Relaxed crystal structures

Fe2Ga3 (P-3m1), relaxed in revTPSS:
{"group": "P-3m1", "cell": {"a": 4.084, "c": 4.895}, "sites": [["Fe", "2d", "1/3", "2/3", 0.1096], ["Ga", "1a", 0, 0, 0], ["Ga", "2d", "1/3", "2/3", 0.6187]]}
